Relaxed surfaces of Hf3Zr6N (Cmc21)

Miller indices refer to the conventional cell with roughly a = 9.7 Å, b = 16.9 Å, c = 5.2 Å. A slab's termination, or an adsorbate's site, needn't be the most stable one. Unless it was free, the lattice is the bulk crystal's, which may come from another functional.

A (331) slab (30 Hf, 10 N and 60 Zr atoms), relaxed in r2SCAN with the first 40 atoms held:
100
Lattice="9.7653 0 0 4.839 17.5828 0 0 0 26.3333" pbc="T T F"
Hf 4.891 9.045 10.947
Hf 3.293 3.17 10.98
Zr 6.529 3.161 10.977
Zr 9.809 3.21 10.964
Zr 8.181 9.045 11.001
Zr 11.39 9.044 11.012
Hf 6.481 14.886 10.983
Zr 9.766 14.892 10.961
Zr 13.051 14.893 10.995
N 4.911 13.347 11.213
Zr 0.044 0.022 11.434
Zr 3.324 0.007 11.386
Hf 6.56 0.014 11.392
Zr 1.641 5.889 11.385
Zr 4.926 5.859 11.403
Hf 8.211 5.874 11.385
Hf 9.8 11.715 11.422
Zr 3.301 11.77 11.386
Zr 6.51 11.762 11.393
N 9.781 9.75 12.433
Hf 1.641 1.816 13.449
Zr 4.927 1.823 13.427
Hf 3.293 7.683 13.446
Zr 6.529 7.674 13.443
Zr 9.809 7.723 13.43
Hf 4.891 13.558 13.413
Zr 8.212 1.823 13.461
Zr 8.181 13.558 13.467
Zr 11.39 13.558 13.478
N 9.837 0.278 13.68
Zr 3.324 4.52 13.853
Hf 6.56 4.528 13.859
Zr 9.809 4.535 13.901
Zr 4.926 10.372 13.869
Hf 8.211 10.388 13.852
Zr 11.406 10.402 13.851
Hf 9.8 16.229 13.888
Zr 6.51 16.275 13.859
Zr 13.067 16.283 13.853
N 9.781 14.264 14.899
Zr 8.194 4.543 8.612
Zr 1.623 4.561 8.604
N 4.945 8.821 8.619
Zr 3.317 10.34 8.602
Hf 6.489 10.315 8.649
Zr 9.772 10.412 8.569
Zr 11.357 16.199 8.627
Zr 4.904 16.252 8.647
Hf 4.881 4.474 8.695
Hf 8.127 16.184 8.672
Zr 1.95 1.341 8.929
Hf 7.934 1.331 8.987
Zr 3.38 7.228 8.981
Zr 6.467 7.195 9.026
Hf 9.781 7.185 9.015
Zr 4.866 12.982 9.006
Zr 8.221 12.982 9.012
Zr 4.935 1.251 9.077
Hf 11.348 13.001 9.053
N 9.813 0.67 9.308
N 9.789 5.217 9.971
Zr 3.34 0.492 15.933
Hf 9.829 0.506 15.868
Zr 4.939 6.348 15.89
Zr 8.198 6.329 15.938
Hf 11.425 6.33 15.914
Zr 6.534 12.167 15.917
Zr 9.781 12.239 15.898
Hf 13.06 12.181 15.932
Zr 6.553 0.485 15.953
N 9.842 4.795 16.146
Hf 4.976 3.174 16.335
Zr 3.343 9.019 16.349
Zr 9.808 9.052 16.337
Zr 4.936 14.858 16.346
Zr 1.676 3.189 16.359
Zr 8.249 3.186 16.388
Hf 6.575 9.034 16.369
Hf 8.218 14.908 16.352
Zr 11.388 14.878 16.376
N 4.946 1.202 17.341
Hf 13.091 16.827 18.244
Zr 6.501 5.049 18.305
Zr 3.386 5.064 18.27
Hf 9.842 5.059 18.284
Hf 11.364 10.87 18.28
Zr 4.881 10.954 18.31
Zr 6.476 16.799 18.267
Zr 8.278 10.847 18.369
Zr 9.809 16.799 18.367
Hf 4.973 7.717 18.624
Hf 6.575 13.579 18.608
Zr 6.532 1.847 18.738
Zr 9.87 1.808 18.743
Hf 3.394 1.861 18.665
Zr 8.249 7.754 18.708
Zr 11.433 7.755 18.69
N 9.865 9.315 18.705
Zr 9.776 13.535 18.734
Zr 13.081 13.578 18.693

A (061) slab (30 Hf, 10 N and 60 Zr atoms), relaxed in r2SCAN with the first 40 atoms held:
100
Lattice="9.7216 0 0 4.8608 17.601 0 0 0 26.3392" pbc="T T F"
Hf 1.596 5.006 10.998
Hf 4.861 4.988 10.973
Hf 8.125 5.006 10.998
Zr 3.272 10.837 10.996
Zr 6.45 10.837 10.996
Zr 9.722 10.835 10.955
Zr 4.861 16.691 10.963
Zr 8.112 16.737 10.982
Zr 11.331 16.737 10.982
N 9.722 6.523 11.185
Zr 3.251 2.28 11.365
Zr 6.47 2.28 11.365
Zr 9.722 2.271 11.415
Zr 8.133 8.117 11.386
Zr 11.31 8.117 11.386
Zr 4.861 8.151 11.41
Hf 6.457 14.002 11.355
Hf 9.722 14.013 11.383
Hf 12.986 14.002 11.355
N 4.861 10.151 12.45
Hf 4.861 0.479 13.448
Zr 9.722 6.327 13.43
Zr 4.861 12.182 13.438
Hf 1.596 0.498 13.473
Hf 8.125 0.498 13.473
Zr 3.272 6.328 13.471
Zr 6.45 6.328 13.471
Zr 8.112 12.229 13.457
Zr 11.331 12.229 13.457
N 9.722 2.014 13.66
Hf 3.265 9.494 13.83
Hf 6.457 9.494 13.83
Zr 8.112 15.372 13.84
Zr 11.331 15.372 13.84
Zr 1.589 3.609 13.861
Zr 4.861 3.643 13.884
Zr 8.133 3.609 13.861
Hf 9.722 9.505 13.858
Zr 4.861 15.364 13.889
N 4.861 5.642 14.925
Zr 9.722 3.647 8.644
Zr 3.261 3.678 8.618
Zr 6.461 3.678 8.618
Hf 4.861 9.456 8.6
Hf 8.133 9.559 8.64
Hf 11.311 9.559 8.64
N 9.722 11.033 8.584
Zr 6.43 15.352 8.599
Zr 13.013 15.352 8.599
Zr 9.722 15.423 8.658
Hf 1.87 0.945 8.949
Hf 7.852 0.945 8.949
Hf 4.861 1.041 9.049
Zr 3.292 6.875 8.987
Zr 6.429 6.875 8.987
Zr 9.722 6.897 8.981
Zr 4.861 12.683 8.962
Zr 8.19 12.668 8.994
Zr 11.253 12.668 8.994
N 9.722 1.632 9.276
N 4.861 14.675 9.976
Zr 3.263 1.824 15.943
Zr 6.459 1.824 15.943
Zr 9.722 1.811 15.892
Zr 4.861 7.67 15.907
Zr 8.111 7.733 15.942
Zr 11.333 7.733 15.942
Hf 9.722 13.568 15.935
Hf 6.466 13.598 15.956
Hf 12.977 13.598 15.956
N 4.861 15.102 16.141
Zr 4.861 10.85 16.323
Zr 9.722 16.724 16.336
Hf 3.275 5.009 16.35
Hf 6.447 5.009 16.35
Hf 9.722 5.033 16.362
Zr 8.113 10.893 16.351
Zr 11.33 10.893 16.351
Zr 6.436 16.709 16.388
Zr 13.007 16.709 16.388
N 4.861 1.119 17.365
Zr 1.578 3.094 18.308
Zr 8.144 3.094 18.308
Hf 9.722 8.967 18.308
Hf 3.317 9.05 18.319
Hf 6.405 9.05 18.319
Zr 8.168 14.86 18.298
Zr 11.276 14.86 18.298
Zr 4.861 3.122 18.364
Zr 4.861 14.847 18.352
Hf 3.286 0.47 18.685
Hf 6.435 0.47 18.685
Hf 9.722 0.501 18.729
Zr 8.101 6.343 18.688
Zr 11.342 6.343 18.688
Zr 4.861 6.367 18.725
N 4.861 10.556 18.706
Zr 6.435 12.141 18.706
Zr 13.009 12.141 18.706
Zr 9.722 12.175 18.681

A (130) slab (18 Hf, 6 N and 36 Zr atoms), relaxed in r2SCAN:
60
Lattice="5.1431 0 0 0 16.8636 0 0 0 28.0227" pbc="T T F"
Zr 2.62 3.834 7.614
Zr 0.079 12.848 7.623
Zr 2.507 15.071 7.617
Hf 5.081 1.655 7.67
Zr 0.021 7.284 7.664
Hf 2.604 9.476 7.685
N 3.872 2.738 9.012
N 1.309 13.955 9.031
Zr 2.507 0.879 9.174
Hf 0.039 4.593 9.166
Zr 2.592 6.493 9.152
Zr 0.03 10.224 9.17
Hf 2.636 12.138 9.164
Zr 5.074 15.785 9.162
Zr 5.09 1.796 10.749
Zr 2.615 3.652 10.72
Zr 0.051 13.025 10.738
Hf 2.503 14.906 10.722
Hf 0.004 7.388 10.768
Zr 2.57 9.304 10.761
Hf 2.524 0.843 12.377
Zr 0.034 4.611 12.401
Zr 2.582 6.449 12.4
Hf 0 10.225 12.428
Zr 2.601 12.08 12.4
Zr 5.087 15.83 12.383
Zr 5.099 1.733 14.017
Hf 2.573 3.682 13.992
N 1.334 5.501 14.021
Zr 0.033 7.348 14.005
Zr 2.605 9.313 14.018
N 3.906 11.161 14.002
Hf 0.002 12.98 14.031
Zr 2.527 14.928 14.005
Zr 2.515 0.831 15.64
Zr 0.03 4.581 15.623
Hf 2.572 6.437 15.595
Zr 0.011 10.213 15.623
Zr 2.606 12.051 15.622
Hf 5.096 15.819 15.646
Hf 5.075 1.755 17.301
Zr 2.623 3.637 17.284
Zr 5.141 7.357 17.262
Hf 2.575 9.274 17.255
Zr 0.043 13.009 17.302
Zr 2.519 14.866 17.274
Zr 5.079 15.783 18.849
Zr 2.502 0.876 18.86
Hf 0.065 4.523 18.859
Zr 2.602 6.438 18.853
Zr 0.021 10.168 18.871
Hf 2.611 12.069 18.857
N 3.88 2.706 18.992
N 1.301 13.924 19.01
Hf 0.032 7.185 20.338
Zr 5.079 1.591 20.406
Zr 2.65 3.814 20.4
Zr 2.593 9.377 20.359
Zr 0.048 12.827 20.408
Hf 2.51 15.007 20.352

A (221) slab (24 Hf, 8 N and 48 Zr atoms), relaxed in r2SCAN with the first 27 atoms held:
80
Lattice="9.7653 0 0 4.839 13.3003 0 0 0 27.1684" pbc="T T F"
N 4.854 12.752 11.414
Zr 8.163 7.35 11.84
Hf 11.399 7.356 11.847
Zr 4.883 7.355 11.89
Hf 8.132 10.533 12.027
Zr 11.368 10.525 12.022
Zr 4.882 10.575 12.018
Zr 6.48 13.129 12.929
Zr 9.765 13.097 12.941
Hf 13.05 13.115 12.927
Zr 1.625 2.999 13.147
Hf 4.891 3.012 13.083
Zr 8.181 3.002 13.137
Hf 9.8 5.548 14.045
Zr 3.301 5.608 14.021
Zr 6.51 5.599 14.026
N 4.911 7.19 14.143
Zr 3.286 8.75 14.216
Hf 6.481 8.744 14.202
Zr 9.766 8.755 14.181
N 9.781 3.43 14.674
Zr 4.883 11.333 15.15
Zr 8.163 11.327 15.1
Hf 11.399 11.333 15.107
Hf 3.293 1.21 15.287
Zr 6.529 1.202 15.283
Zr 9.809 1.252 15.279
N 9.773 12.466 7.558
Zr 9.759 0.773 7.735
Hf 4.853 10.789 7.673
Zr 8.248 10.874 7.662
Zr 11.282 10.852 7.706
Zr 3.324 0.684 7.787
Hf 6.464 0.664 7.842
N 4.834 8.855 8.276
Zr 4.876 3.303 8.62
Zr 8.212 3.259 8.641
Zr 4.9 6.754 8.613
Hf 1.579 3.258 8.691
Hf 8.13 6.528 8.881
Zr 11.369 6.529 8.854
Zr 9.764 9.041 9.681
Zr 6.529 9.095 9.712
Hf 13.004 9.077 9.723
Zr 6.449 12.339 9.833
Zr 13.029 12.323 9.849
Hf 9.717 12.271 9.905
Zr 3.306 1.646 10.75
Zr 6.509 1.639 10.77
Hf 9.788 1.563 10.776
N 4.912 3.231 10.847
Zr 3.291 4.816 10.875
Hf 6.472 4.801 10.868
Zr 9.756 4.8 10.894
Zr 4.933 3.741 16.257
Zr 1.617 3.766 16.268
Hf 8.233 3.763 16.263
Hf 4.901 7.014 16.345
Zr 8.181 6.973 16.4
Zr 11.392 6.977 16.42
Hf 9.809 9.597 17.236
Zr 6.515 9.576 17.314
Zr 13.079 9.568 17.339
N 4.911 11.186 17.328
Hf 6.515 12.764 17.431
Zr 9.749 12.83 17.394
Zr 13.034 12.767 17.466
N 9.783 7.472 17.9
Zr 3.316 2.006 18.339
Hf 6.566 2.025 18.276
Zr 9.799 1.943 18.37
Zr 6.478 5.333 18.469
Hf 3.332 5.366 18.453
Zr 9.811 5.334 18.588
Hf 8.247 7.926 19.322
Zr 4.944 7.85 19.408
Zr 11.353 7.927 19.382
Hf 4.914 11.121 19.397
Zr 8.225 11.126 19.39
Zr 11.333 11.147 19.405

A (331) slab (30 Hf, 10 N and 60 Zr atoms), relaxed in r2SCAN with the first 40 atoms held:
100
Lattice="9.7653 0 0 4.839 17.5828 0 0 0 26.3514" pbc="T T F"
N 9.781 5.237 11.452
Hf 4.891 9.045 12.433
Zr 9.766 14.892 12.447
Hf 3.293 3.17 12.466
Zr 6.529 3.161 12.463
Zr 9.809 3.21 12.45
Zr 8.181 9.045 12.487
Zr 11.39 9.044 12.498
Hf 6.481 14.886 12.469
Zr 13.051 14.893 12.481
N 4.911 13.347 12.699
Zr 0.044 0.022 12.92
Zr 3.324 0.007 12.872
Hf 6.56 0.014 12.878
Zr 1.641 5.889 12.871
Zr 4.926 5.859 12.889
Hf 8.211 5.874 12.871
Hf 9.8 11.715 12.908
Zr 3.301 11.77 12.872
Zr 6.51 11.762 12.879
N 9.781 9.75 13.919
Hf 1.641 1.816 14.935
Zr 4.927 1.823 14.913
Zr 8.212 1.823 14.948
Hf 3.293 7.683 14.932
Zr 6.529 7.674 14.93
Zr 9.809 7.723 14.916
Hf 4.891 13.558 14.899
Zr 8.181 13.558 14.953
Zr 11.39 13.558 14.964
N 9.837 0.278 15.166
Zr 3.324 4.52 15.339
Hf 6.56 4.528 15.345
Hf 8.211 10.388 15.338
Zr 11.406 10.402 15.337
Zr 6.51 16.275 15.345
Zr 13.067 16.283 15.339
Zr 9.809 4.535 15.387
Zr 4.926 10.372 15.355
Hf 9.8 16.229 15.374
Zr 1.6 0.014 7.624
Zr 3.326 5.835 7.619
Zr 9.761 5.912 7.581
Zr 4.916 11.759 7.591
Zr 13.054 17.57 7.636
Hf 4.88 0.008 7.726
N 4.943 4.307 7.655
Hf 6.477 5.807 7.681
Hf 8.109 11.72 7.697
Zr 11.389 11.731 7.65
Hf 9.774 2.65 8.011
Zr 3.38 2.716 8.003
Zr 4.866 8.52 8.008
Zr 8.218 8.488 8.028
Zr 6.46 2.677 8.066
Hf 11.341 8.498 8.072
Zr 9.805 14.348 8.087
Zr 6.492 14.372 8.052
Hf 13.025 14.35 8.136
N 9.787 0.704 8.996
Hf 4.877 4.52 10.002
Zr 8.183 4.547 9.99
Zr 1.612 4.566 9.97
Zr 3.3 10.398 9.961
Hf 6.478 10.37 9.973
Zr 9.76 10.413 9.954
Zr 4.885 16.275 10.002
Hf 8.138 16.26 9.959
Zr 11.338 16.287 9.968
N 4.913 8.819 10.22
Zr 1.651 1.386 10.393
Hf 8.218 1.366 10.414
Zr 6.511 7.248 10.417
Hf 9.785 7.205 10.445
Zr 3.294 7.263 10.393
Zr 8.139 13.092 10.411
Hf 11.409 13.099 10.422
Zr 4.91 1.369 10.472
Zr 4.905 13.064 10.455
N 9.784 14.258 16.363
Hf 9.829 0.553 17.308
Hf 11.369 6.367 17.304
Zr 4.894 6.545 17.287
Zr 6.469 12.296 17.288
Hf 13.085 12.314 17.272
Zr 3.303 0.461 17.361
Zr 6.592 0.45 17.391
Zr 8.257 6.364 17.363
Zr 9.805 12.257 17.363
Hf 6.58 9.109 17.629
Zr 1.653 3.276 17.695
Zr 8.246 3.291 17.716
N 9.853 4.806 17.735
Zr 9.787 9.033 17.747
Zr 3.289 9.105 17.689
Zr 4.924 14.908 17.748
Hf 8.21 14.892 17.683
Hf 4.963 3.437 17.768
Zr 11.381 14.886 17.756
N 4.95 1.489 18.048

A (111) slab (18 Hf, 6 N and 36 Zr atoms), relaxed in r2SCAN with the first 25 atoms held:
60
Lattice="9.7653 0 0 4.839 9.8765 0 0 0 27.9706" pbc="T T F"
Zr 1.625 2.689 11.689
Zr 8.181 2.695 11.68
Zr 4.883 7.217 11.94
Zr 8.163 7.227 11.891
Hf 11.399 7.231 11.899
Hf 3.293 0.294 13.118
Zr 6.529 0.288 13.111
Zr 9.809 0.337 13.124
N 9.781 2.591 13.273
Hf 9.8 4.799 13.378
Zr 3.301 4.864 13.375
Zr 6.51 4.853 13.376
N 4.911 6.317 14.013
Hf 6.481 7.764 14.581
Zr 9.766 7.781 14.565
Zr 13.051 7.765 14.596
Zr 1.641 2.447 14.827
Zr 4.926 2.412 14.828
Hf 8.211 2.435 14.82
Hf 4.891 5.4 16.023
Zr 8.181 5.374 16.071
Zr 11.39 5.368 16.08
Zr 0.044 0.018 16.331
Zr 3.324 0.029 16.281
Hf 6.56 0.033 16.29
Zr 8.188 4.413 7.72
Zr 4.884 4.505 7.672
Hf 11.358 4.411 7.775
Zr 4.891 7.683 8.614
Hf 8.15 7.339 8.819
Zr 11.336 7.36 8.805
Zr 3.292 2.259 8.922
Hf 9.789 1.979 8.954
Zr 6.524 2.252 8.958
N 4.838 9.758 9.028
N 4.901 3.666 9.641
Zr 9.734 5.055 10.201
Zr 3.303 5.171 10.188
Hf 6.467 5.157 10.167
Zr 6.533 9.575 10.426
Zr 9.766 9.557 10.411
Hf 12.993 9.567 10.421
Hf 4.886 2.71 11.579
Hf 3.311 3.031 17.491
Zr 6.494 3.028 17.458
Zr 9.806 3.022 17.548
N 9.787 5.294 17.663
Hf 9.809 7.522 17.714
Zr 6.507 7.469 17.772
Zr 13.088 7.467 17.781
N 4.91 8.982 18.34
Zr 4.911 0.637 18.931
Hf 1.678 0.504 18.958
Zr 8.2 0.507 19.018
Hf 8.244 5.225 19.136
Zr 4.943 5.041 19.219
Zr 11.367 5.197 19.187
Hf 4.919 8.114 20.239
Zr 8.227 8.171 20.206
Zr 11.35 8.174 20.221

A (221) slab (24 Hf, 8 N and 48 Zr atoms), relaxed in r2SCAN with the first 28 atoms held:
80
Lattice="9.7653 0 0 4.839 13.3003 0 0 0 27.1421" pbc="T T F"
Hf 9.8 9.525 11.879
Zr 6.51 9.576 11.86
Zr 13.067 9.586 11.855
N 4.911 11.168 11.977
Hf 6.481 12.722 12.036
Zr 9.766 12.733 12.015
Zr 13.051 12.727 12.049
N 9.781 7.407 12.508
Zr 3.324 2.004 12.934
Hf 6.56 2.01 12.941
Zr 9.809 2.01 12.984
Hf 3.293 5.188 13.121
Zr 6.529 5.18 13.117
Zr 9.809 5.23 13.113
Zr 4.926 7.752 14.035
Hf 8.211 7.77 14.021
Zr 11.406 7.784 14.023
Hf 4.891 10.967 14.178
Zr 8.181 10.957 14.231
Zr 11.39 10.954 14.242
Hf 4.961 0.203 15.14
Zr 1.671 0.253 15.12
Zr 8.228 0.263 15.115
N 9.837 1.845 15.238
Hf 1.641 3.399 15.297
Zr 4.927 3.41 15.276
Zr 8.212 3.404 15.31
N 9.781 11.385 15.769
Zr 9.772 12.988 7.728
Zr 1.593 2.886 7.787
Zr 8.216 2.886 7.802
Zr 6.466 12.974 7.763
Hf 13.03 12.991 7.823
Hf 4.858 2.91 7.888
Hf 9.776 5.468 8.611
Zr 3.372 5.589 8.631
N 4.933 7.227 8.576
Zr 6.463 5.53 8.694
Hf 6.474 8.7 8.828
Zr 3.324 8.761 8.763
Zr 9.774 8.839 8.789
N 9.788 3.377 9.263
Zr 4.88 11.26 9.717
Zr 8.193 11.308 9.719
Hf 11.368 11.343 9.749
Hf 3.308 1.196 9.833
Zr 6.47 1.256 9.834
Zr 9.803 1.211 9.907
Zr 1.657 3.83 10.741
Zr 4.908 3.801 10.805
Hf 8.218 3.809 10.766
Hf 4.877 7.016 10.91
Zr 8.198 7.021 10.908
Zr 11.367 7.03 10.899
Zr 9.804 5.992 16.236
Zr 3.349 5.927 16.278
Hf 6.561 5.933 16.307
Zr 6.525 9.11 16.393
Hf 13.07 9.121 16.39
Zr 9.771 9.212 16.386
Zr 4.942 11.714 17.272
Zr 11.369 11.706 17.333
Hf 8.227 11.773 17.309
Hf 9.838 1.708 17.435
Zr 3.295 1.679 17.455
Zr 6.616 1.656 17.471
Zr 1.652 4.288 18.346
Zr 8.283 4.277 18.375
Hf 4.988 4.065 18.459
Zr 4.875 7.498 18.541
Hf 11.357 7.452 18.457
N 9.868 5.833 18.618
Zr 8.273 7.407 18.551
N 4.945 2.026 18.867
Hf 6.567 10.1 19.276
Zr 9.759 10.027 19.401
Zr 13.09 10.062 19.353
Hf 13.106 13.241 19.362
Zr 6.496 13.256 19.401
Zr 4.963 0.058 19.544

A (041) slab (24 Hf, 8 N and 48 Zr atoms), relaxed in r2SCAN with the first 27 atoms held:
80
Lattice="9.7216 0 0 4.8608 13.3244 0 0 0 27.1887" pbc="T T F"
N 4.861 3.993 11.437
Zr 8.112 9.382 11.833
Zr 11.331 9.382 11.833
Zr 4.861 9.382 11.883
Zr 4.861 6.173 12.031
Zr 8.112 6.222 12.041
Zr 11.331 6.222 12.041
Hf 3.265 3.604 12.914
Hf 6.457 3.604 12.914
Hf 9.722 3.62 12.94
Zr 9.722 0.417 13.11
Zr 3.272 0.426 13.15
Zr 6.45 0.426 13.15
Zr 6.45 11.151 14.038
Zr 12.994 11.151 14.038
N 4.861 9.547 14.137
Zr 9.722 11.189 14.055
Hf 3.265 8.022 14.235
Hf 6.457 8.022 14.235
Hf 9.722 7.999 14.214
N 4.861 0.022 14.706
Zr 8.112 5.411 15.102
Zr 11.331 5.411 15.102
Zr 4.861 5.412 15.152
Zr 4.861 2.202 15.3
Zr 1.609 2.251 15.31
Zr 8.112 2.251 15.31
N 9.722 4.221 7.531
Zr 4.861 5.956 7.603
Zr 8.214 5.853 7.658
Zr 11.229 5.853 7.658
Hf 4.861 2.66 7.767
Hf 1.573 2.751 7.831
Hf 8.148 2.751 7.831
N 4.861 7.89 8.303
Zr 3.293 0.148 8.619
Zr 6.428 0.148 8.619
Zr 9.722 0.116 8.605
Zr 4.861 10.006 8.674
Zr 8.132 10.189 8.854
Zr 11.311 10.189 8.854
Hf 3.223 7.624 9.696
Hf 6.498 7.624 9.696
Hf 9.722 7.65 9.672
Zr 3.29 4.404 9.831
Zr 6.432 4.404 9.831
Zr 9.722 4.448 9.909
N 9.722 0.175 10.834
Zr 1.591 1.781 10.764
Zr 4.861 1.848 10.768
Zr 8.131 1.781 10.764
Hf 6.451 11.952 10.886
Hf 9.722 11.953 10.895
Hf 12.993 11.952 10.886
Hf 4.861 13.02 16.279
Hf 8.145 12.996 16.256
Hf 11.298 12.996 16.256
Zr 4.861 9.751 16.384
Zr 8.126 9.783 16.424
Zr 11.317 9.783 16.424
Zr 9.722 7.146 17.248
N 4.861 5.547 17.337
Hf 9.722 3.941 17.436
Zr 3.288 7.173 17.358
Zr 6.434 7.173 17.358
Hf 3.245 4.011 17.472
Hf 6.477 4.011 17.472
N 9.722 9.295 17.936
Zr 1.619 1.453 18.341
Zr 8.102 1.453 18.341
Zr 4.861 1.497 18.353
Zr 6.439 11.422 18.519
Zr 13.004 11.422 18.519
Zr 9.722 11.449 18.592
Hf 8.164 8.843 19.35
Hf 11.279 8.843 19.35
Zr 8.174 5.623 19.436
Zr 11.269 5.623 19.436
Hf 4.861 8.895 19.409
Zr 4.861 5.622 19.478

A (001) slab (12 Hf, 4 N and 24 Zr atoms), relaxed in r2SCAN with the first 20 atoms held:
40
Lattice="9.7216 0 0 4.8608 8.4696 0 0 0 23.9853" pbc="T T F"
N 9.722 5.662 10.072
Zr 1.609 0.924 11.306
Zr 8.112 0.924 11.306
Zr 4.861 0.963 11.338
Zr 3.272 3.751 11.342
Zr 6.45 3.751 11.342
Zr 9.722 3.788 11.323
Hf 4.861 6.586 11.315
Hf 8.125 6.556 11.311
Hf 11.318 6.556 11.311
N 4.861 2.807 12.643
Hf 3.265 1.914 13.883
Hf 6.457 1.914 13.883
Hf 9.722 1.884 13.887
Zr 4.861 4.681 13.895
Zr 8.133 4.718 13.914
Zr 11.31 4.718 13.914
Zr 6.47 7.546 13.878
Zr 9.722 7.506 13.909
Zr 12.973 7.546 13.878
N 4.861 2.8 7.917
Hf 3.269 1.907 8.788
Hf 6.453 1.907 8.788
Zr 4.861 4.668 8.767
Zr 8.16 4.737 8.818
Zr 11.283 4.737 8.818
Zr 9.722 7.487 8.836
Hf 9.722 1.887 8.898
Zr 6.474 7.561 8.892
Zr 12.97 7.561 8.892
N 9.722 5.66 15.169
Zr 1.591 0.895 16.307
Zr 8.13 0.895 16.307
Zr 4.861 0.962 16.326
Hf 4.861 6.625 16.317
Hf 8.124 6.563 16.347
Hf 11.319 6.563 16.347
Zr 3.26 3.757 16.356
Zr 6.461 3.757 16.356
Zr 9.722 3.805 16.395

A (100) slab (18 Hf, 6 N and 36 Zr atoms), relaxed in r2SCAN:
60
Lattice="5.1431 0 0 0 16.9392 0 0 0 27.9403" pbc="T T F"
Zr 2.643 4.574 7.59
Zr 0.072 12.365 7.59
Zr 0.033 1.08 7.651
Hf 5.071 6.772 7.664
Hf 2.499 10.167 7.664
Zr 2.604 15.859 7.651
N 3.871 5.671 9.011
N 1.299 11.268 9.011
Hf 2.604 1.906 9.148
Zr 0.062 3.795 9.105
Zr 2.633 13.144 9.105
Hf 0.033 15.034 9.148
Zr 2.493 7.504 9.191
Zr 5.065 9.435 9.191
Zr 5.14 0.949 10.721
Zr 2.623 4.699 10.691
Hf 5.077 6.56 10.735
Hf 2.506 10.379 10.735
Zr 0.051 12.24 10.691
Zr 2.569 15.991 10.721
Hf 2.57 1.909 12.373
Zr 0.036 3.741 12.367
Zr 2.517 7.543 12.362
Zr 5.089 9.397 12.362
Zr 2.607 13.199 12.367
Hf 5.141 15.031 12.373
Zr 0.025 0.974 13.97
N 1.335 2.814 13.97
Zr 2.587 4.673 13.97
Hf 5.103 6.598 13.97
Hf 2.531 10.341 13.97
Zr 0.016 12.266 13.97
N 3.906 14.125 13.97
Zr 2.597 15.965 13.97
Hf 2.57 1.909 15.568
Zr 0.036 3.741 15.573
Zr 2.517 7.543 15.578
Zr 5.089 9.397 15.578
Zr 2.607 13.199 15.573
Hf 5.141 15.031 15.568
Zr 5.14 0.949 17.219
Zr 2.623 4.699 17.249
Hf 5.077 6.56 17.206
Hf 2.506 10.379 17.206
Zr 0.051 12.24 17.249
Zr 2.569 15.991 17.219
Zr 2.493 7.504 18.75
Zr 5.065 9.435 18.75
Hf 2.604 1.906 18.793
Zr 0.062 3.795 18.836
Zr 2.633 13.144 18.836
Hf 0.033 15.034 18.793
N 3.871 5.671 18.929
N 1.299 11.268 18.929
Zr 0.033 1.08 20.29
Hf 5.071 6.772 20.276
Hf 2.499 10.167 20.276
Zr 2.604 15.859 20.29
Zr 2.643 4.574 20.35
Zr 0.072 12.365 20.35

A (241) slab (24 Hf, 8 N and 48 Zr atoms), relaxed in r2SCAN with the first 29 atoms held:
80
Lattice="11.0369 0 0 -0.5117 14.144 0 0 0 25.1594" pbc="T T F"
Hf 3.135 0.878 11.103
Zr 6.471 10.28 11.129
Zr 10.348 5.587 11.159
N 8.725 13.569 11.226
Zr 0.515 2.682 11.294
Hf 7.692 7.355 11.29
Zr 3.854 12.056 11.302
N 1.333 4.749 11.699
Hf 2.144 6.777 12.034
Zr 9.356 11.554 12.031
Zr 6.033 2.1 12.069
Zr 3.356 3.873 12.191
Zr 10.555 8.57 12.234
Hf 6.758 13.302 12.198
Zr 5.053 8.017 12.925
Hf 1.206 12.73 12.946
Zr 8.87 3.298 12.971
Zr 10.091 0.366 13.087
Hf 6.28 5.057 13.129
Zr 2.436 9.792 13.098
Hf 0.738 4.532 13.816
Zr 4.074 13.934 13.842
N 6.84 3.078 13.939
Zr 7.952 9.24 13.871
Zr 1.969 1.565 14.014
Zr 9.155 6.335 14.007
Hf 5.296 11.008 14.003
N 9.973 8.403 14.411
Zr 7.471 1.063 14.744
Zr 9.883 0.71 7.692
Hf 6.05 5.36 7.801
Zr 2.164 10.11 7.753
Zr 7.367 2.492 7.884
Zr 3.478 7.247 7.866
Hf -0.329 11.919 7.885
Zr 1.736 1.847 8.492
N 0.052 9.936 8.455
Zr 8.819 6.513 8.563
Hf 5.043 11.295 8.592
Hf 10.058 3.535 8.688
Zr 6.229 8.294 8.688
Zr 2.461 13.103 8.679
N 3.729 1.077 8.887
Hf 4.632 3.061 9.277
Zr 0.79 7.959 9.306
Zr 8.009 12.616 9.323
Zr 5.699 0.177 9.484
Zr 1.933 4.873 9.54
Hf 9.19 9.561 9.452
Zr 7.448 4.365 10.272
Hf 3.61 9.119 10.26
Zr -0.27 13.835 10.262
Hf 8.641 1.395 10.444
Zr 4.789 6.142 10.402
Zr 0.94 10.843 10.443
Zr 3.633 5.763 14.706
Hf -0.2 10.447 14.72
Hf 4.845 2.805 14.888
Zr 0.955 7.484 14.88
Zr 8.162 12.233 14.862
Hf 10.373 2.331 15.591
Zr 2.617 11.746 15.601
Zr 6.433 6.987 15.73
Hf 3.824 8.668 15.83
Zr -0.034 13.473 15.799
Zr 7.586 3.955 15.862
Zr 2.135 3.576 16.448
Hf 9.462 8.314 16.497
Zr 5.591 12.939 16.543
Hf 3.461 0.621 16.564
Zr 10.555 5.219 16.642
Zr 6.786 10.079 16.645
N 4.443 6.732 16.704
N 7.581 12.046 17.164
Zr 4.866 4.674 17.317
Zr 1.228 9.428 17.296
Hf 8.297 14.035 17.293
Zr 6.186 1.694 17.444
Hf 2.434 6.511 17.387
Zr 9.639 11.258 17.413
